Relaxed structures from a DFT study of V on Cu's site at the 1/2⟨110⟩ edge dislocation in Cu (Fm-3m)

They can include metastable forms and reference structures, such as a clean host or a free molecule. Learned potentials proposed many of the starting structures, and made any amorphous part.

The defect in the perfect supercell (Cu287V, net moment 1.4 μB), relaxed in PBEsol with the first 48 atoms held:
288
Lattice="20.1574 0 0 10.0787 18.5157 0 0 0 8.7284" pbc="T T T"
Cu 5.039 6.172 0
Cu 7.559 6.172 0
Cu 10.079 6.172 0
Cu 12.598 6.172 0
Cu 8.819 2.057 0.727
Cu 16.378 8.229 0.727
Cu 18.898 8.229 0.727
Cu 21.417 8.229 0.727
Cu 18.898 14.401 0.727
Cu 7.559 4.115 1.455
Cu 10.079 4.115 1.455
Cu 17.638 10.287 1.455
Cu 20.157 10.287 1.455
Cu 8.819 0 2.182
Cu 6.299 6.172 2.182
Cu 8.819 6.172 2.182
Cu 11.339 6.172 2.182
Cu 18.898 12.344 2.182
Cu 15.118 8.229 2.91
Cu 17.638 8.229 2.91
Cu 20.157 8.229 2.91
Cu 22.677 8.229 2.91
Cu 8.819 4.115 3.637
Cu 18.898 10.287 3.637
Cu 5.039 6.172 4.364
Cu 7.559 6.172 4.364
Cu 10.079 6.172 4.364
Cu 12.598 6.172 4.364
Cu 8.819 2.057 5.092
Cu 16.378 8.229 5.092
Cu 18.898 8.229 5.092
Cu 21.417 8.229 5.092
Cu 18.898 14.401 5.092
Cu 7.559 4.115 5.819
Cu 10.079 4.115 5.819
Cu 17.638 10.287 5.819
Cu 20.157 10.287 5.819
Cu 8.819 0 6.546
Cu 6.299 6.172 6.546
Cu 8.819 6.172 6.546
Cu 11.339 6.172 6.546
Cu 18.898 12.344 6.546
Cu 15.118 8.229 7.274
Cu 17.638 8.229 7.274
Cu 20.157 8.229 7.274
Cu 22.677 8.229 7.274
Cu 8.819 4.115 8.001
Cu 18.898 10.287 8.001
Cu 0.01 0.018 0.006
Cu 2.526 0.003 0.003
Cu 5.043 0.001 0
Cu 7.56 0.001 0
Cu 10.078 0 0
Cu 12.595 0 0.001
Cu 15.111 0.002 0.004
Cu 17.628 0.016 0.005
Cu 20.158 6.173 0
Cu 7.56 12.338 0.004
Cu 10.08 12.337 0.004
Cu 12.6 12.344 -0.001
Cu 15.121 12.344 0
Cu 17.639 12.343 -0.001
Cu 20.158 12.343 -0.001
Cu 22.677 12.343 0
Cu 25.198 12.344 -0.001
Cu 1.269 2.071 0.731
Cu 3.782 2.059 0.728
Cu 6.3 2.058 0.729
Cu 11.337 2.057 0.729
Cu 13.854 2.058 0.728
Cu 16.368 2.07 0.731
Cu 18.896 2.066 0.724
Cu 6.299 8.229 0.729
Cu 8.819 8.228 0.73
Cu 11.338 8.229 0.729
Cu 13.86 8.227 0.728
Cu 23.936 8.228 0.728
Cu 8.821 14.386 0.738
Cu 11.34 14.403 0.726
Cu 13.86 14.401 0.726
Cu 16.381 14.401 0.726
Cu 21.417 14.401 0.727
Cu 23.939 14.401 0.726
Cu 26.459 14.402 0.727
Cu 12.61 16.46 1.45
Cu 25.188 16.458 1.45
Cu 2.524 4.123 1.457
Cu 5.04 4.114 1.455
Cu 12.597 4.114 1.456
Cu 15.112 4.122 1.457
Cu 17.637 4.117 1.454
Cu 20.157 4.117 1.454
Cu 7.56 10.286 1.458
Cu 10.08 10.285 1.458
Cu 12.6 10.286 1.454
Cu 15.118 10.287 1.454
Cu 22.677 10.287 1.455
Cu 25.196 10.286 1.455
Cu 10.091 16.46 1.471
Cu 15.122 16.459 1.458
Cu 17.639 16.459 1.455
Cu 20.157 16.458 1.454
Cu 22.674 16.458 1.458
Cu 27.711 16.457 1.47
Cu 1.266 0.004 2.185
Cu 3.784 0.003 2.184
Cu 6.301 0.002 2.183
Cu 11.337 0.001 2.183
Cu 13.853 0.001 2.185
Cu 16.373 0.001 2.184
Cu 18.897 0.001 2.176
Cu 3.782 6.175 2.184
Cu 13.856 6.174 2.184
Cu 16.378 6.173 2.182
Cu 18.897 6.175 2.179
Cu 21.417 6.173 2.181
Cu 8.82 12.333 2.196
Cu 11.34 12.345 2.183
Cu 13.859 12.346 2.181
Cu 16.38 12.344 2.181
Cu 21.417 12.344 2.181
Cu 23.937 12.344 2.181
Cu 26.457 12.344 2.184
Cu 2.522 2.059 2.91
Cu 5.041 2.059 2.912
Cu 7.56 2.058 2.91
Cu 10.078 2.058 2.91
Cu 12.596 2.057 2.912
Cu 15.115 2.057 2.91
Cu 17.636 2.058 2.905
Cu 20.157 2.057 2.906
Cu 5.04 8.23 2.911
Cu 7.559 8.228 2.91
Cu 10.079 8.228 2.911
Cu 12.598 8.231 2.911
Cu 10.08 14.4 2.915
Cu 12.601 14.402 2.908
Cu 15.121 14.401 2.907
Cu 17.639 14.401 2.91
Cu 20.157 14.4 2.909
Cu 22.676 14.4 2.908
Cu 25.196 14.401 2.909
Cu 27.716 14.399 2.916
Cu 3.78 4.114 3.638
Cu 6.3 4.116 3.638
Cu 11.338 4.115 3.638
Cu 13.857 4.113 3.638
Cu 16.377 4.114 3.636
Cu 18.897 4.122 3.631
Cu 21.416 4.115 3.635
Cu 6.3 10.286 3.639
Cu 8.82 10.279 3.643
Cu 11.34 10.287 3.638
Cu 13.859 10.288 3.636
Cu 16.379 10.286 3.636
Cu 21.417 10.285 3.636
Cu 23.937 10.286 3.636
Cu 11.356 16.459 3.638
Cu 13.862 16.459 3.637
Cu 16.381 16.459 3.637
Cu 18.898 16.458 3.637
Cu 21.415 16.458 3.637
Cu 23.933 16.457 3.637
Cu 26.439 16.458 3.636
Cu 28.977 16.458 3.637
Cu 0 0.002 4.358
Cu 2.521 0 4.365
Cu 5.041 0.001 4.366
Cu 7.559 0.001 4.364
Cu 10.078 0 4.364
Cu 12.596 0 4.367
Cu 15.116 -0.002 4.366
Cu 17.637 0.001 4.359
Cu 15.118 6.17 4.363
Cu 17.637 6.173 4.363
Cu 20.158 6.173 4.364
Cu 22.676 6.17 4.363
Cu 7.56 12.343 4.369
Cu 10.081 12.343 4.369
Cu 12.602 12.344 4.364
Cu 15.121 12.344 4.362
Cu 17.639 12.343 4.364
Cu 20.157 12.343 4.363
Cu 22.676 12.342 4.362
Cu 25.195 12.342 4.364
Cu 1.26 2.057 5.09
Cu 3.779 2.057 5.093
Cu 6.3 2.057 5.093
Cu 11.337 2.057 5.093
Cu 13.858 2.055 5.093
Cu 16.377 2.056 5.091
Cu 18.897 2.068 5.079
Cu 6.299 8.228 5.093
Cu 8.819 8.226 5.095
Cu 11.339 8.228 5.092
Cu 13.861 8.227 5.09
Cu 23.934 8.226 5.09
Cu 8.82 14.4 5.098
Cu 11.344 14.399 5.09
Cu 13.864 14.4 5.089
Cu 16.38 14.4 5.091
Cu 21.416 14.4 5.091
Cu 23.933 14.398 5.09
Cu 26.451 14.397 5.089
Cu 2.52 4.115 5.819
Cu 5.039 4.114 5.819
Cu 12.598 4.113 5.819
Cu 15.116 4.115 5.82
Cu 17.637 4.116 5.816
Cu 20.157 4.115 5.816
Cu 7.559 10.284 5.82
Cu 10.08 10.284 5.82
Cu 12.605 10.279 5.817
Cu 15.12 10.287 5.818
Cu 22.677 10.287 5.819
Cu 25.192 10.278 5.817
Cu 10.084 16.459 5.804
Cu 12.608 16.458 5.824
Cu 15.122 16.459 5.816
Cu 17.639 16.459 5.819
Cu 20.157 16.458 5.819
Cu 22.673 16.457 5.816
Cu 25.186 16.456 5.824
Cu 27.705 16.456 5.804
Cu 1.258 -0.001 6.547
Cu 3.778 0 6.548
Cu 6.3 0 6.547
Cu 11.336 0 6.547
Cu 13.857 -0.001 6.548
Cu 16.377 -0.002 6.548
Cu 18.896 0.014 6.537
Cu 3.78 6.173 6.546
Cu 13.857 6.173 6.546
Cu 16.378 6.172 6.545
Cu 18.898 6.173 6.544
Cu 21.417 6.171 6.545
Cu 8.82 12.335 6.55
Cu 11.349 12.33 6.543
Cu 13.863 12.342 6.546
Cu 16.379 12.344 6.545
Cu 21.417 12.343 6.545
Cu 23.935 12.342 6.546
Cu 26.448 12.329 6.543
Cu 2.519 2.057 7.274
Cu 5.04 2.058 7.274
Cu 7.559 2.058 7.274
Cu 10.078 2.058 7.274
Cu 12.596 2.057 7.274
Cu 15.117 2.057 7.275
Cu 17.637 2.063 7.27
Cu 20.157 2.062 7.27
Cu 5.04 8.229 7.275
Cu 7.559 8.227 7.274
Cu 10.079 8.227 7.275
Cu 12.598 8.23 7.275
Cu 10.089 14.385 7.269
Cu 12.606 14.399 7.27
Cu 15.121 14.401 7.273
Cu 17.639 14.401 7.273
Cu 20.157 14.4 7.273
Cu 22.674 14.4 7.274
Cu 25.19 14.398 7.271
Cu 27.707 14.383 7.269
Cu 3.78 4.116 8.001
Cu 6.299 4.115 8.001
Cu 11.338 4.115 8.001
Cu 13.857 4.115 8.002
Cu 16.377 4.115 8
Cu 18.897 4.121 7.999
Cu 21.416 4.115 7.999
Cu 6.3 10.285 8.003
Cu 8.819 10.28 8.004
Cu 11.339 10.286 8.002
Cu 13.86 10.286 8.001
Cu 16.379 10.286 8.001
Cu 21.417 10.286 8.001
Cu 23.937 10.285 8.002
Cu 11.358 16.459 8.003
Cu 13.879 16.459 8.001
Cu 16.385 16.459 8
Cu 18.898 16.459 8.001
Cu 21.41 16.458 8.002
Cu 23.916 16.458 8.001
Cu 26.438 16.457 8
V 28.977 16.458 8.002
Cu 15.118 6.171 8.727
Cu 17.637 6.173 8.728
Cu 22.676 6.172 8.727
